Relaxed crystal structures

Co2TiSn (Fm-3m), relaxed in r2SCAN:
{"group": "Fm-3m", "cell": {"a": 6.056}, "sites": [["Ti", "4a", 0, 0, 0], ["Co", "8c", 0.25, 0.25, 0.25], ["Sn", "4b", 0.5, 0.5, 0.5]]}

Ru2TiSn (Fm-3m), relaxed in r2SCAN:
{"group": "Fm-3m", "cell": {"a": 6.252}, "sites": [["Ti", "4a", 0, 0, 0], ["Ru", "8c", 0.25, 0.25, 0.25], ["Sn", "4b", 0.5, 0.5, 0.5]]}

TiIrSn (F-43m), relaxed in r2SCAN:
{"group": "F-43m", "cell": {"a": 6.172}, "sites": [["Ti", "4a", 0, 0, 0], ["Ir", "4c", 0.25, 0.25, 0.25], ["Sn", "4b", 0.5, 0.5, 0.5]]}

TiIrSn (F-43m), no spin, relaxed in r2SCAN:
{"group": "F-43m", "cell": {"a": 6.167}, "sites": [["Ti", "4a", 0, 0, 0], ["Ir", "4c", 0.25, 0.25, 0.25], ["Sn", "4b", 0.5, 0.5, 0.5]]}

Ti4Ru7Sn4 (P-43m), relaxed in r2SCAN:
{"group": "P-43m", "cell": {"a": 6.222}, "sites": [["Ru", "1b", 0.5, 0.5, 0.5], ["Ru", "3c", 0, 0.5, 0.5], ["Ru", "3d", 0.5, 0, 0], ["Ti", "4e", 0.2535, 0.2535, 0.2535], ["Sn", "4e", 0.7617, 0.7617, 0.7617]]}

Ti6Ru9Sn4 (I-4), relaxed in r2SCAN:
{"group": "I-4", "cell": {"a": 9.828, "c": 6.185}, "sites": [["Ti", "2a", 0, 0, 0], ["Ti", "2b", 0, 0, 0.5], ["Sn", "8g", 0.1929, 0.4048, 0.0147], ["Ti", "8g", 0.2, 0.3992, 0.5002], ["Ru", "2d", 0, 0.5, 0.75], ["Ru", "8g", 0.1968, 0.9007, 0.242], ["Ru", "8g", 0.1894, 0.8985, 0.7563]]}

Ti7Ru9Sn4 (I-4), relaxed in r2SCAN:
{"group": "I-4", "cell": {"a": 9.916, "c": 6.248}, "sites": [["Ti", "2a", 0, 0, 0], ["Ti", "2b", 0, 0, 0.5], ["Ti", "2c", 0, 0.5, 0.25], ["Sn", "8g", 0.2033, 0.3982, 0.9972], ["Ti", "8g", 0.2026, 0.3972, 0.5052], ["Ru", "2d", 0, 0.5, 0.75], ["Ru", "8g", 0.1932, 0.904, 0.2415], ["Ru", "8g", 0.1959, 0.9043, 0.7581]]}

Ti5Ru7Sn3 (P3m1), relaxed in r2SCAN:
{"group": "P3m1", "cell": {"a": 4.392, "c": 13.78}, "sites": [["Ti", "1a", 0, 0, 0], ["Ru", "1b", "1/3", "2/3", 0.0626], ["Ti", "1c", "2/3", "1/3", 0.1251], ["Ru", "1a", 0, 0, 0.1824], ["Ti", "1b", "1/3", "2/3", 0.2561], ["Ru", "1c", "2/3", "1/3", 0.3123], ["Sn", "1a", 0, 0, 0.3845], ["Ru", "1b", "1/3", "2/3", 0.4504], ["Ti", "1c", "2/3", "1/3", 0.5178], ["Ru", "1a", 0, 0, 0.5815], ["Sn", "1b", "1/3", "2/3", 0.6484], ["Ru", "1c", "2/3", "1/3", 0.7119], ["Ti", "1a", 0, 0, 0.7802], ["Ru", "1b", "1/3", "2/3", 0.8448], ["Sn", "1c", "2/3", "1/3", 0.9103]]}

TiMo2Sn (P42/mmc), relaxed in r2SCAN:
{"group": "P4_2/mmc", "cell": {"a": 5.136, "c": 5.075}, "sites": [["Ti", "2e", 0, 0, 0.25], ["Sn", "2c", 0, 0.5, 0], ["Mo", "4k", 0.2487, 0.5, 0.5]]}

TiMo3Sn (R3m), no spin, relaxed in r2SCAN:
{"group": "R3m", "cell": {"a": 4.549, "c": 13.805}, "sites": [["Sn", "3a", 0, 0, 0], ["Mo", "3a", 0, 0, 0.2068], ["Ti", "3a", 0, 0, 0.4065], ["Mo", "3a", 0, 0, 0.5963], ["Mo", "3a", 0, 0, 0.7916]]}

Ti5Sn2Si (I4/mcm), relaxed in r2SCAN:
{"group": "I4/mcm", "cell": {"a": 10.51, "c": 5.044}, "sites": [["Si", "4a", 0, 0, 0.25], ["Ti", "4b", 0, 0.5, 0.25], ["Sn", "8h", 0.165, 0.665, 0], ["Ti", "16k", 0.0725, 0.2074, 0]]}

TiMo2Sn (Ama2), no spin, relaxed in r2SCAN:
{"group": "Ama2", "cell": {"a": 5.145, "b": 7.184, "c": 7.228}, "sites": [["Ti", "4b", 0.25, 0.1293, 0], ["Mo", "4a", 0, 0, 0.3865], ["Mo", "4b", 0.25, 0.3754, 0.2518], ["Sn", "4b", 0.25, 0.2579, 0.6294]]}
